Relaxed structures from a DFT study of an N vacancy near the interface of Si3N4 on Si(111)

They can include metastable forms and reference structures, such as a clean host or a free molecule. Learned potentials proposed many of the starting structures, and made any amorphous part.

A periodic cell (H25N82Si172, charge -1), relaxed in r2SCAN:
279
Lattice="11.5491 0 0 0 13.3358 0 -0.9832 0.6514 26.3475" pbc="T T T"
Si 7.463 6.521 0.406
Si 11.182 6.699 0.417
Si 3.497 6.921 0.569
Si 11.238 0.35 0.746
Si 1.609 3.365 0.676
Si 5.281 3.616 0.713
Si 5.692 10.209 0.691
Si 1.739 10.385 0.699
Si 3.553 0.227 0.811
Si 9.33 10.249 0.916
Si 9.345 3.425 1.008
Si 7.522 0.204 1.13
Si 1.602 5.678 1.3
Si 11.34 9.036 1.256
Si 5.43 5.811 1.443
Si 7.482 8.864 1.374
Si 3.633 9.145 1.361
Si 5.503 12.411 1.548
Si 7.263 2.496 1.599
Si 9.339 5.705 1.569
Si 1.599 12.526 1.605
Si 3.525 2.406 1.662
Si 11.278 2.421 1.8
Si 9.457 12.433 1.797
Si 1.644 5.714 3.736
Si 11.327 9.049 3.719
Si 5.499 5.793 3.832
Si 7.452 9.005 3.779
Si 3.615 9.092 3.753
Si 7.385 2.449 3.941
Si 9.359 5.753 3.913
Si 5.503 12.431 3.891
Si 1.644 12.461 3.945
Si 3.581 2.412 3.983
Si 11.284 2.396 4.091
Si 9.428 12.413 4.081
Si 1.69 7.943 4.547
Si 3.574 4.657 4.645
Si 5.506 7.993 4.641
Si 9.398 7.981 4.623
Si 3.583 11.295 4.614
Si 7.429 11.265 4.609
Si 5.505 1.303 4.742
Si 11.291 4.65 4.692
Si 7.407 4.669 4.681
Si 11.335 11.243 4.702
Si 1.672 1.31 4.81
Si 9.31 1.319 4.781
Si 1.691 7.94 6.939
Si 3.59 4.63 7.03
Si 7.432 4.644 7.035
Si 11.278 4.629 7.046
Si 5.504 7.98 7.005
Si 9.374 7.962 6.986
Si -0.238 11.289 7.04
Si 3.597 11.292 6.96
Si 7.413 11.292 6.984
Si 1.677 1.301 7.139
Si 5.52 1.301 7.084
Si 9.323 1.295 7.123
Si 1.691 10.169 7.733
Si 9.348 10.19 7.727
Si 3.6 6.837 7.806
Si -0.241 6.851 7.766
Si 7.423 6.865 7.783
Si 5.498 10.199 7.807
Si 3.612 13.485 7.819
Si -0.269 0.195 7.864
Si 1.651 3.544 7.869
Si 5.529 3.533 7.866
Si 9.339 3.518 7.873
Si 7.401 13.495 7.899
Si 9.343 10.183 10.047
Si -0.239 6.831 10.112
Si 7.403 6.84 10.136
Si 1.689 10.193 10.055
Si 1.64 3.535 10.239
Si 9.332 3.489 10.248
Si 3.619 6.8 10.174
Si 5.494 10.196 10.172
Si 3.631 13.472 10.151
Si -0.262 13.556 10.231
Si 5.563 3.52 10.252
Si 7.394 13.487 10.285
Si -0.255 9.088 10.723
Si 3.603 2.372 10.845
Si 9.344 5.751 10.87
Si 3.557 9.035 10.85
Si 7.437 9.069 10.856
Si 1.692 12.405 10.897
Si 9.366 12.367 10.898
Si 1.675 5.769 11.019
Si -0.288 2.451 11.121
Si 5.536 5.732 11.11
Si 5.468 12.364 11.137
Si 7.436 2.356 11.178
Si -0.28 9.081 13.007
Si 3.587 2.356 13.142
Si 9.339 5.811 13.188
Si 3.476 9.044 13.163
Si 7.385 9.076 13.176
Si 9.381 12.339 13.215
Si 1.676 12.45 13.235
Si 1.759 5.808 13.405
Si 7.454 2.307 13.65
Si -0.31 2.572 13.552
Si 5.57 5.729 13.553
Si 5.398 12.314 13.578
Si 9.36 8.051 13.882
Si -0.197 11.249 13.894
Si 1.649 1.368 14.044
Si 5.422 8.076 14.024
Si 7.45 11.242 14.035
Si 3.615 4.482 14.11
Si 1.525 8.06 14.08
Si -0.272 5.031 14.2
Si 3.392 11.111 14.199
Si 9.524 1.065 14.292
Si 5.288 1.211 14.348
Si 7.609 4.665 14.331
H 7.641 11.023 15.501
N 9.685 8.226 15.595
N 0.16 11.213 15.629
N 3.477 3.896 15.717
N 5.353 8.625 15.665
N 1.92 1.468 15.756
H 7.018 2.156 15.764
N -0.568 5.863 15.814
N 1.039 8.419 15.802
N 3.008 10.43 15.833
N 9.839 13.553 15.836
N 8.037 4.848 16.026
H 9.36 9.107 15.985
N 4.739 1.231 16.075
Si 3.311 2.253 16.338
Si -0.423 7.606 16.317
H 6.06 8.209 16.27
Si 1.334 10.095 16.332
H 1.519 0.77 16.389
H -0.399 3.138 16.599
Si 9.677 5 16.614
N 10.16 3.341 16.701
Si 4.293 9.533 16.669
Si -0.581 12.385 16.659
N 7.1 2.265 16.774
Si 7.044 3.961 17.237
N 7.011 12.981 17.228
Si 8.737 13.29 17.155
Si 3.982 4.415 17.308
Si 5.922 1.144 17.373
N 5.588 4.663 17.488
H 8.224 7.833 17.536
H 3.548 12.383 17.541
H 3.22 7.603 17.579
N 9.663 11.861 17.633
N 5.216 10.54 17.699
N 0.64 13.051 17.734
H 1.976 5.498 17.785
N 3.647 8.486 17.85
N 3.248 2.88 17.919
N 10.863 8.128 18.046
N 1.008 10.398 18.026
Si 6.604 11.479 18.037
N 2.934 5.553 18.113
H 0.327 0.569 18.194
Si 9.538 2.665 18.153
N 9.59 5.766 18.158
N 9.296 0.999 18.375
Si 9.302 7.394 18.414
N 7.848 10.329 18.515
N 3.242 12.156 18.482
N 8.112 3.595 18.595
Si 1.579 11.946 18.701
N 5.142 1.427 19.021
H 0.053 3.505 18.953
H 9.983 5.273 18.952
Si 0.11 9.321 19.038
Si 9.251 11.173 19.117
N -0.661 2.838 19.214
Si 4.458 11.155 19.197
N 6.127 8.088 19.383
Si 4.431 8.374 19.364
H 7.297 0.979 19.52
Si 3.774 2.541 19.476
N 5.897 12.062 19.482
Si 7.352 9.223 19.672
Si 3.115 5.582 19.829
Si 8.676 0.613 19.915
H 1.622 1.923 19.948
N 8.496 7.747 19.99
N 10.368 10.141 19.979
Si 7.761 4.127 20.15
Si 5.645 13.589 20.183
N 4.086 4.148 20.294
N 6.607 5.383 20.285
N 3.713 7.149 20.27
N 4.136 9.823 20.304
N 8.613 12.281 20.298
N 1.192 8.993 20.364
N 1.572 11.982 20.428
N 2.471 1.931 20.511
Si 6.85 6.979 20.466
N 1.577 6.074 20.61
Si 10.394 3.083 20.821
H 9.103 7.841 20.817
N 9.252 4.401 20.904
Si 2.168 7.669 20.936
N 9.199 1.752 21.099
N 6.763 3.183 21.216
Si 5.523 4.386 21.248
N 7.224 9.907 21.207
Si 1.425 10.51 21.348
N 4.421 12.994 21.289
N 0.252 3.708 21.55
N 6.653 0.617 21.589
Si 2.812 12.555 21.628
Si 7.779 11.509 21.719
Si 0.626 5.33 21.787
Si 10.282 10.105 21.761
Si 7.673 1.951 21.969
N 6.587 7.328 22.135
Si 3.771 9.649 22.09
Si 2.101 1.998 22.237
N 10.71 6.177 22.276
N 2.784 10.972 22.352
Si 9.495 4.972 22.472
N 2.583 8.323 22.477
Si 6.64 8.943 22.538
N 0.193 10.563 22.478
N 9.159 11.114 22.595
Si 5.552 13.13 22.595
N 9.785 8.669 22.709
N 2.435 13.687 22.799
N 5.241 4.992 22.877
N 6.57 11.851 23.006
N 5.115 9.504 23.084
N 3.446 2.663 23.224
N 0.736 2.071 23.311
N 1.394 5.028 23.296
N 8.121 5.467 23.285
Si 6.535 6.087 23.376
N 10.124 3.756 23.539
Si -0.823 7.395 23.492
Si 0.32 3.713 23.609
N 7.908 1.971 23.662
Si 9.023 9.835 23.771
Si 1.505 8.292 23.906
Si 3.365 1.084 24.034
Si 4.411 3.873 23.988
H 1.614 5.689 24.026
N 5.044 13.919 24.031
N 7.376 9.488 24.053
Si 6.015 10.611 24.077
Si 0.396 10.311 24.188
Si 6.432 1.593 24.549
Si 9.248 2.734 24.595
H 3.41 7.359 24.739
N 5.669 3.05 24.864
Si 8.486 5.705 24.945
N 10.312 10.096 24.869
Si 0.655 1.773 24.985
N 9.861 6.863 25.047
N 6.844 6.462 25.13
N 2.498 7.542 25.148
H 1.623 12.15 25.12
H 6.367 3.73 25.163
H 5.058 12.252 25.2
N 0.898 11.474 25.337
N 2.251 0.995 25.423
N 10.394 1.48 25.376
N 0.675 3.459 25.403
N 3.845 4.664 25.395
H 3.057 5.295 25.357
H 10.163 10.949 25.396
N 5.145 11.248 25.376
N 8.589 4.065 25.624
H 7.752 13.397 25.591
H 8.207 11.27 25.815
N 7.131 0.816 25.856

A periodic cell (H25N82Si172, charge +1), relaxed in r2SCAN:
279
Lattice="11.5491 0 0 0 13.3358 0 -0.9832 0.6514 26.3475" pbc="T T T"
Si 7.415 6.498 0.475
Si 11.133 6.645 0.55
Si 1.604 3.382 0.551
Si 3.535 6.874 0.614
Si 1.705 10.066 0.619
Si 11.241 0.302 0.711
Si 5.263 3.571 0.717
Si 5.644 10.178 0.725
Si 3.488 0.167 0.773
Si 9.329 3.367 1.022
Si 9.236 10.198 0.969
Si 7.492 0.163 1.141
Si 1.609 5.655 1.293
Si 11.241 8.97 1.309
Si 7.41 8.818 1.446
Si 1.568 12.331 1.426
Si 5.415 5.737 1.521
Si 3.638 9.064 1.453
Si 5.46 12.387 1.54
Si 3.473 2.357 1.603
Si 7.244 2.452 1.614
Si 9.285 5.64 1.628
Si 11.308 2.385 1.739
Si 9.435 12.401 1.794
Si 1.651 5.667 3.739
Si 11.285 8.988 3.749
Si 3.603 9.04 3.818
Si 7.407 8.958 3.832
Si 1.615 12.359 3.822
Si 3.547 2.368 3.939
Si 5.49 5.733 3.89
Si 5.474 12.394 3.885
Si 7.371 2.4 3.952
Si 11.291 2.354 4.044
Si 9.335 5.693 3.961
Si 9.413 12.372 4.077
Si 1.665 7.893 4.558
Si 9.361 7.928 4.646
Si 7.405 11.233 4.607
Si 3.555 11.258 4.605
Si 1.656 1.219 4.737
Si 5.474 1.266 4.722
Si 3.558 4.597 4.66
Si 7.393 4.607 4.721
Si 11.293 4.6 4.684
Si 5.483 7.933 4.694
Si 11.318 11.194 4.684
Si 9.313 1.283 4.759
Si 1.675 7.902 6.949
Si 3.579 4.586 7.04
Si 11.277 4.59 7.041
Si 5.49 7.941 7.042
Si 9.361 7.926 7.004
Si -0.244 11.255 7.026
Si 3.579 11.264 6.953
Si 7.401 11.266 6.981
Si 1.667 1.246 7.086
Si 5.503 1.272 7.069
Si 9.324 1.266 7.106
Si 7.426 4.604 7.064
Si 1.68 10.136 7.727
Si 9.34 10.163 7.717
Si 1.643 3.488 7.849
Si -0.252 6.812 7.769
Si 3.583 6.795 7.815
Si 7.415 6.829 7.8
Si 5.484 10.174 7.801
Si -0.274 13.496 7.845
Si 3.6 13.454 7.805
Si 5.519 3.496 7.873
Si 9.34 3.483 7.875
Si 7.393 13.474 7.878
Si 1.685 10.173 10.049
Si 9.343 10.168 10.039
Si -0.24 6.808 10.113
Si 7.405 6.822 10.148
Si 3.626 13.454 10.138
Si 1.641 3.505 10.224
Si 9.336 3.468 10.248
Si 3.616 6.777 10.179
Si 5.489 10.181 10.166
Si -0.262 13.538 10.215
Si 5.561 3.501 10.255
Si 7.393 13.474 10.269
Si -0.258 9.068 10.715
Si 3.604 2.35 10.835
Si 3.554 9.017 10.841
Si 7.436 9.057 10.847
Si 9.346 5.731 10.871
Si 1.689 12.388 10.883
Si 9.365 12.355 10.884
Si 1.675 5.742 11.008
Si -0.285 2.432 11.112
Si 5.539 5.716 11.111
Si 5.467 12.353 11.121
Si 7.437 2.34 11.17
Si -0.275 9.079 13.001
Si 3.602 2.354 13.13
Si 9.353 5.809 13.189
Si 3.485 9.048 13.154
Si 7.396 9.083 13.168
Si 9.383 12.342 13.203
Si 1.68 12.454 13.219
Si 1.779 5.807 13.394
Si -0.295 2.574 13.54
Si 7.465 2.31 13.641
Si 5.59 5.736 13.552
Si 5.406 12.321 13.561
Si 9.365 8.05 13.878
Si -0.193 11.253 13.877
Si 1.663 1.371 14.03
Si 5.434 8.087 14.014
Si 7.454 11.249 14.03
Si 3.64 4.484 14.089
Si 1.537 8.064 14.067
Si -0.248 5.038 14.188
Si 3.4 11.124 14.177
Si 9.535 1.076 14.269
Si 5.31 1.217 14.337
Si 7.628 4.664 14.331
H 7.634 11.045 15.503
N 9.688 8.233 15.599
N 5.377 8.668 15.65
N 0.162 11.225 15.621
N 1.942 1.475 15.743
N 3.524 3.895 15.7
H 7.083 2.164 15.781
N -0.537 5.884 15.806
N 1.052 8.437 15.798
N 3.018 10.458 15.827
N 9.853 13.597 15.832
N 8.078 4.834 16.032
H 9.386 9.134 15.962
N 4.768 1.242 16.074
H 6.115 8.295 16.244
Si 3.333 2.258 16.318
Si -0.409 7.624 16.301
Si 1.344 10.114 16.314
H 1.538 0.784 16.379
H -0.322 3.176 16.615
Si 9.714 5.024 16.605
Si 4.305 9.561 16.645
Si -0.575 12.413 16.629
N 7.152 2.263 16.794
N 10.252 3.393 16.789
Si 8.762 13.365 17.162
Si 7.097 3.958 17.253
Si 4.025 4.412 17.282
N 7.036 13.016 17.271
Si 5.942 1.167 17.367
N 5.628 4.635 17.522
H 3.231 7.628 17.533
H 8.187 7.864 17.522
H 3.583 12.379 17.526
N 9.672 11.907 17.616
H 2.01 5.507 17.68
N 5.228 10.555 17.705
N 0.655 13.066 17.715
N 3.653 8.507 17.824
N 3.261 2.889 17.902
N 1.03 10.418 18.023
Si 6.614 11.505 18.037
N 2.951 5.556 18.056
N 9.594 5.812 18.139
N 10.855 8.178 18.05
H 0.334 0.58 18.174
Si 9.629 2.728 18.228
N 9.384 1.053 18.393
Si 9.291 7.437 18.369
N 7.852 10.347 18.504
N 3.271 12.177 18.471
N 8.165 3.618 18.632
Si 1.604 11.972 18.672
H 10.156 5.396 18.872
N 5.152 1.448 19.025
Si 0.106 9.371 19.026
H 0.158 3.521 19.074
Si 9.234 11.225 19.078
Si 4.46 11.148 19.194
Si 4.436 8.371 19.329
N -0.608 2.926 19.36
N 6.13 8.082 19.365
H 7.341 1.092 19.538
Si 3.773 2.57 19.458
N 5.911 12.05 19.522
Si 7.337 9.238 19.649
Si 3.076 5.599 19.762
Si 8.712 0.684 19.906
H 1.651 1.731 19.944
N 8.495 7.777 19.973
N 10.354 10.202 19.977
Si 7.774 4.161 20.17
N 3.69 7.149 20.221
N 8.595 12.339 20.237
Si 5.631 13.601 20.17
N 4.057 4.181 20.295
N 6.603 5.402 20.301
N 4.125 9.803 20.3
N 1.155 9.068 20.401
N 1.604 12.026 20.404
N 2.457 1.996 20.505
N 1.477 6.161 20.476
Si 6.855 6.997 20.467
Si 2.155 7.718 20.849
H 9.149 7.836 20.754
Si 10.379 3.189 20.932
N 9.255 4.524 20.945
N 9.205 1.825 21.129
N 6.755 3.2 21.229
Si 5.508 4.412 21.245
N 7.153 9.93 21.174
Si 1.412 10.585 21.343
N 4.405 13.049 21.276
N 6.683 0.572 21.584
Si 7.612 11.601 21.598
Si 2.822 12.555 21.624
N 0.251 3.956 21.711
Si 10.269 10.37 21.709
Si 0.568 5.599 21.786
Si 7.659 1.958 21.973
N 6.614 7.357 22.143
Si 3.735 9.602 22.086
Si 2.136 1.975 22.217
N 2.784 10.956 22.341
N 10.65 6.365 22.433
N 0.161 10.862 22.433
Si 9.444 5.085 22.52
N 2.576 8.237 22.453
Si 6.608 8.981 22.523
N 9.008 11.17 22.471
Si 5.508 13.162 22.595
N 2.446 13.69 22.795
N 5.217 5.018 22.883
N 6.45 11.834 22.986
H 2.482 5.307 23.072
N 5.063 9.448 23.104
N 0.685 2.054 23.193
N 3.405 2.71 23.237
N 1.566 5.725 23.235
N 8.081 5.514 23.348
N 10.2 9.077 23.34
Si 6.497 6.13 23.411
Si 0.189 3.668 23.494
N 10.029 3.745 23.481
N 7.879 1.944 23.667
Si 1.73 7.418 23.788
Si -0.772 7.454 23.799
Si 8.896 10.187 23.884
N 5.012 0.616 24.026
Si 3.339 1.101 24.048
Si 4.439 3.876 24.012
N 7.336 9.553 24.044
Si -0.151 10.439 24.058
Si 5.91 10.61 24.075
Si 6.416 1.575 24.567
Si 9.19 2.733 24.594
Si 0.636 1.795 24.9
N 5.668 3.034 24.877
H 3.61 7.979 24.914
H 2.028 10.473 24.925
N 10.02 10.987 24.907
Si 8.418 5.713 25.02
N 0.674 3.543 25.208
H 6.352 3.711 25.215
N 6.792 6.484 25.172
N 9.822 6.832 25.174
N 2.71 7.589 25.19
N 1.055 10.486 25.211
H 9.908 11.938 25.227
H 4.954 12.218 25.237
N 10.401 1.5 25.334
H 3.291 5.508 25.34
N 2.193 1.037 25.385
N 3.876 4.683 25.4
N 5.023 11.208 25.377
N 8.552 4.051 25.626
H 7.681 13.325 25.597
N 7.105 0.778 25.861
H 7.896 11.212 25.91

A periodic cell (H25N82Si172, charge +1), relaxed in r2SCAN:
279
Lattice="11.5491 0 0 0 13.3358 0 -0.9832 0.6514 26.3475" pbc="T T T"
Si 1.611 3.381 0.495
Si 7.423 6.519 0.452
Si 11.134 6.687 0.506
Si 3.561 6.925 0.607
Si 11.223 0.308 0.724
Si 5.274 3.607 0.693
Si 1.792 10.141 0.687
Si 5.697 10.211 0.723
Si 3.493 0.183 0.768
Si 9.336 10.236 0.94
Si 9.342 3.383 1.003
Si 7.494 0.185 1.143
Si 1.618 5.67 1.215
Si 7.483 8.856 1.39
Si 11.32 8.981 1.353
Si 5.431 5.768 1.514
Si 3.7 9.095 1.492
Si 1.574 12.384 1.472
Si 5.468 12.41 1.548
Si 3.488 2.383 1.566
Si 7.256 2.479 1.607
Si 9.303 5.66 1.599
Si 11.324 2.406 1.72
Si 9.436 12.424 1.804
Si 1.667 5.691 3.692
Si 7.452 8.99 3.796
Si 11.328 9.02 3.777
Si 3.642 9.061 3.845
Si 3.562 2.394 3.912
Si 7.388 2.425 3.945
Si 9.354 5.717 3.938
Si 5.508 5.756 3.883
Si 1.633 12.393 3.854
Si 5.488 12.416 3.89
Si 11.308 2.383 4.028
Si 9.425 12.396 4.084
Si 3.569 4.622 4.638
Si 1.7 7.905 4.559
Si 9.391 7.95 4.637
Si 3.574 11.282 4.62
Si 7.422 11.255 4.606
Si 1.674 1.257 4.739
Si 5.487 1.294 4.713
Si 7.414 4.632 4.712
Si 11.313 4.628 4.664
Si 5.532 7.957 4.685
Si 11.334 11.227 4.701
Si 9.33 1.31 4.752
Si 1.698 7.912 6.949
Si -0.256 4.611 7.028
Si 3.591 4.605 7.025
Si 9.379 7.944 6.999
Si 5.52 7.959 7.037
Si -0.231 11.277 7.037
Si 3.593 11.283 6.963
Si 7.414 11.282 6.981
Si 1.682 1.273 7.088
Si 5.514 1.293 7.062
Si 9.338 1.287 7.1
Si 7.441 4.623 7.057
Si 1.693 10.15 7.725
Si 9.353 10.18 7.718
Si 1.656 3.512 7.849
Si -0.234 6.829 7.766
Si 3.609 6.812 7.809
Si 7.437 6.845 7.802
Si 5.499 10.19 7.803
Si -0.261 13.52 7.847
Si 3.612 13.476 7.806
Si 5.532 3.516 7.864
Si 9.356 3.503 7.867
Si 7.406 13.493 7.87
Si 1.693 10.183 10.047
Si 9.351 10.182 10.04
Si -0.229 6.82 10.112
Si 7.418 6.833 10.149
Si 3.634 13.468 10.139
Si 1.648 3.521 10.226
Si 9.346 3.481 10.244
Si 3.631 6.788 10.176
Si 5.498 10.193 10.167
Si -0.254 13.555 10.217
Si 5.57 3.514 10.251
Si 7.401 13.487 10.264
Si -0.251 9.08 10.714
Si 3.612 2.364 10.834
Si 3.562 9.028 10.839
Si 7.445 9.069 10.843
Si 9.358 5.741 10.873
Si 1.695 12.399 10.879
Si 9.372 12.37 10.883
Si 1.687 5.756 11.01
Si -0.278 2.446 11.117
Si 5.552 5.726 11.113
Si 5.475 12.365 11.119
Si 7.446 2.352 11.167
Si -0.275 9.086 13.001
Si 3.605 2.36 13.13
Si 9.358 5.811 13.19
Si 3.481 9.052 13.151
Si 7.398 9.088 13.162
Si 9.382 12.35 13.205
Si 1.675 12.459 13.215
Si 1.781 5.811 13.398
Si -0.295 2.578 13.549
Si 7.469 2.313 13.644
Si 5.598 5.739 13.558
Si 5.405 12.324 13.561
Si 9.364 8.053 13.871
Si -0.198 11.259 13.881
Si 1.665 1.373 14.028
Si 5.435 8.093 14.005
Si 7.454 11.252 14.029
Si 3.645 4.488 14.09
Si 1.533 8.067 14.069
Si -0.247 5.039 14.195
Si 3.392 11.129 14.173
Si 9.536 1.074 14.286
Si 5.313 1.22 14.336
Si 7.638 4.663 14.338
H 7.641 11.045 15.499
N 9.68 8.229 15.591
N 5.381 8.691 15.633
N 0.149 11.229 15.623
N 1.946 1.469 15.741
N 3.53 3.892 15.698
H 7.103 2.147 15.789
N -0.537 5.877 15.814
N 1.041 8.437 15.796
N 3.003 10.462 15.818
N 9.851 13.596 15.85
N 8.097 4.815 16.037
H 9.375 9.126 15.961
N 4.772 1.242 16.072
H 6.131 8.341 16.227
Si 3.335 2.254 16.315
Si -0.42 7.62 16.301
Si 1.331 10.115 16.314
H 1.535 0.784 16.379
H -0.294 3.17 16.642
Si 9.726 5.012 16.628
Si 4.3 9.575 16.628
Si -0.582 12.409 16.648
N 7.162 2.25 16.802
N 10.286 3.391 16.843
Si 8.766 13.372 17.186
Si 7.111 3.943 17.258
Si 4.033 4.404 17.282
N 7.045 13.018 17.264
Si 5.944 1.159 17.368
N 5.639 4.619 17.519
H 3.228 7.635 17.517
H 8.177 7.855 17.526
H 3.519 12.451 17.583
H 2.007 5.458 17.687
N 5.22 10.576 17.678
N 9.673 11.915 17.655
N 0.65 13.066 17.727
N 3.656 8.513 17.803
N 3.256 2.884 17.898
N 10.841 8.16 18.039
N 0.998 10.412 18.018
Si 6.616 11.509 18.028
N 2.949 5.541 18.056
H 0.318 0.573 18.19
N 9.588 5.807 18.155
Si 9.656 2.718 18.273
N 9.395 1.045 18.428
Si 9.277 7.431 18.383
N 7.855 10.366 18.527
N 3.222 12.174 18.514
N 8.182 3.61 18.637
Si 1.554 11.95 18.701
H 10.153 5.401 18.894
N 5.139 1.438 19.018
Si 0.09 9.344 19.018
H 0.172 3.514 19.146
Si 9.248 11.224 19.124
Si 4.458 11.168 19.171
Si 4.441 8.384 19.305
N -0.582 2.897 19.424
N 6.132 8.124 19.377
H 7.346 1.073 19.549
Si 3.767 2.556 19.453
N 5.896 12.069 19.482
Si 7.354 9.261 19.675
Si 3.097 5.575 19.763
Si 8.71 0.672 19.938
H 1.636 1.746 19.915
N 8.484 7.78 19.984
N 10.352 10.165 19.997
Si 7.799 4.18 20.163
N 3.716 7.135 20.177
Si 5.595 13.588 20.168
N 4.073 4.16 20.285
N 6.616 5.418 20.287
N 1.188 9.001 20.334
N 4.127 9.825 20.268
N 8.611 12.332 20.314
N 1.503 11.973 20.443
N 2.441 1.978 20.494
Si 6.84 7.017 20.464
N 1.536 6.104 20.555
Si 2.196 7.69 20.817
H 9.102 7.867 20.796
N 9.292 4.521 20.933
Si 10.385 3.158 20.992
N 9.187 1.816 21.158
N 6.786 3.24 21.229
Si 5.521 4.414 21.224
N 7.221 9.943 21.219
Si 1.383 10.487 21.342
N 4.379 12.96 21.267
N 6.584 0.651 21.571
Si 2.772 12.526 21.616
Si 7.753 11.565 21.713
N 0.341 3.924 21.799
Si 10.209 10.11 21.757
Si 0.652 5.581 21.902
Si 7.622 1.963 21.97
Si 3.774 9.671 22.026
N 6.542 7.362 22.139
Si 2.074 1.963 22.205
N 2.738 10.946 22.34
N 2.681 8.286 22.382
Si 9.427 5.043 22.516
N 10.694 6.246 22.475
Si 6.602 8.981 22.537
N 0.167 10.371 22.498
N 9.142 11.178 22.607
Si 5.497 13.142 22.573
N 9.629 8.709 22.742
N 2.428 13.682 22.77
N 5.206 4.997 22.869
N 6.54 11.893 23.011
N 5.075 9.549 23.066
N 0.593 1.914 23.184
N 3.331 2.706 23.249
N 8.075 5.537 23.326
N 9.954 3.639 23.418
H 2.487 5.496 23.358
N 1.572 5.948 23.352
Si 6.469 6.127 23.392
Si 0.095 3.517 23.494
Si 10.46 7.483 23.629
N 7.816 1.919 23.668
Si 1.885 7.613 23.753
Si 8.909 9.93 23.789
Si 3.303 1.083 24.028
Si 4.401 3.867 23.992
N 4.967 13.915 24.011
N 7.296 9.535 24.074
Si 0.206 9.915 24.133
Si 5.95 10.658 24.072
Si 6.36 1.536 24.56
Si 9.125 2.682 24.59
Si 0.589 1.704 24.895
N 5.597 2.992 24.877
N 10.21 10.036 24.884
Si 8.375 5.713 25.011
H 3.611 8.35 24.993
H 2.1 10.978 24.996
N 9.736 6.899 25.133
N 0.646 3.486 25.159
H 6.277 3.668 25.224
N 6.756 6.472 25.155
N 2.81 7.747 25.185
H 4.929 12.247 25.215
N 10.35 1.475 25.346
H 3.441 5.636 25.31
N 1.168 10.688 25.274
N 2.164 0.989 25.378
N 3.884 4.728 25.376
N 5.048 11.244 25.374
H 10.195 10.819 25.525
N 8.546 4.05 25.6
H 7.694 13.347 25.594
H 8.232 11.246 25.83
N 7.076 0.768 25.857
